Relaxed point defects in Ti8GaC4 (I4/m)

Each is one defect in a periodic cell, named by the atoms that it adds and removes. Nearby atoms may have rearranged, and its site needn't be the most stable one. Unless it was free, the lattice is the bulk crystal's, which may come from another functional.

One interstitial C atom (C21Ga5Ti40), relaxed in r2SCAN with the lattice free:
66
Lattice="-0.115 10.345 0.0001 -5.3577 -5.1147 -7.7614 -5.3579 -5.1147 7.7613" pbc="T T T"
Ga -5.358 -5.116 -7.746
Ga -5.358 -5.116 -4.666
Ti -4.941 -1.751 -4.664
Ti -5.891 1.865 -4.664
C -7.044 -1.773 -4.632
C -3.787 1.887 -4.632
Ti -7.45 -6.529 -3.11
Ti -7.055 -3.223 -3.125
C -3.496 -1.621 -3.109
C -7.336 1.735 -3.109
Ti -3.776 3.337 -3.125
Ti -3.382 6.643 -3.11
Ti -6.909 -0.333 -3.023
Ti -3.923 0.447 -3.023
C -8.884 -6.699 -1.547
Ga -5.358 -5.116 -1.547
Ti -9.229 -4.643 -1.547
C -7.061 -1.907 -1.547
Ti -4.903 -1.878 -1.547
Ti -9.114 -1.796 -1.547
Ti -2.061 -1.453 -1.547
C -5.416 0.057 -1.547
Ti -8.77 1.567 -1.547
Ti -1.718 1.91 -1.547
Ti -5.929 1.992 -1.547
C -3.77 2.021 -1.547
Ti -1.603 4.757 -1.547
C -1.948 6.813 -1.547
Ti -6.909 -0.333 -0.072
Ti -3.923 0.447 -0.072
Ti -10.301 -6.823 0.026
Ti -7.45 -6.529 0.016
C -9.149 -3.217 0.006
Ti -7.056 -3.223 0.03
C -3.496 -1.621 0.014
C -7.336 1.735 0.014
Ti -3.776 3.337 0.03
C -1.682 3.331 0.006
Ti -3.382 6.643 0.016
Ti -0.531 6.937 0.026
C -7.044 -1.773 1.538
Ti -2.071 -1.451 1.549
Ti -8.761 1.565 1.549
C -3.787 1.887 1.538
C -8.862 -6.698 1.572
Ga -5.358 -5.116 1.572
Ti -9.225 -4.638 1.571
Ti -9.143 -1.794 1.56
Ti -4.941 -1.751 1.57
Ti -5.891 1.865 1.57
Ti -1.688 1.908 1.56
Ti -1.607 4.752 1.571
C -1.97 6.812 1.572
Ti -7.429 -6.566 3.118
Ti -7.046 -3.207 3.107
C -3.504 -1.584 3.096
Ti -6.965 -0.363 3.096
Ti -3.867 0.477 3.096
C -7.328 1.698 3.095
Ti -3.786 3.32 3.107
Ti -3.403 6.679 3.118
Ti -4.943 -1.709 4.641
Ti -5.889 1.823 4.641
Ga -5.358 -5.116 4.651
C -7.04 -1.784 4.661
C -3.792 1.898 4.661
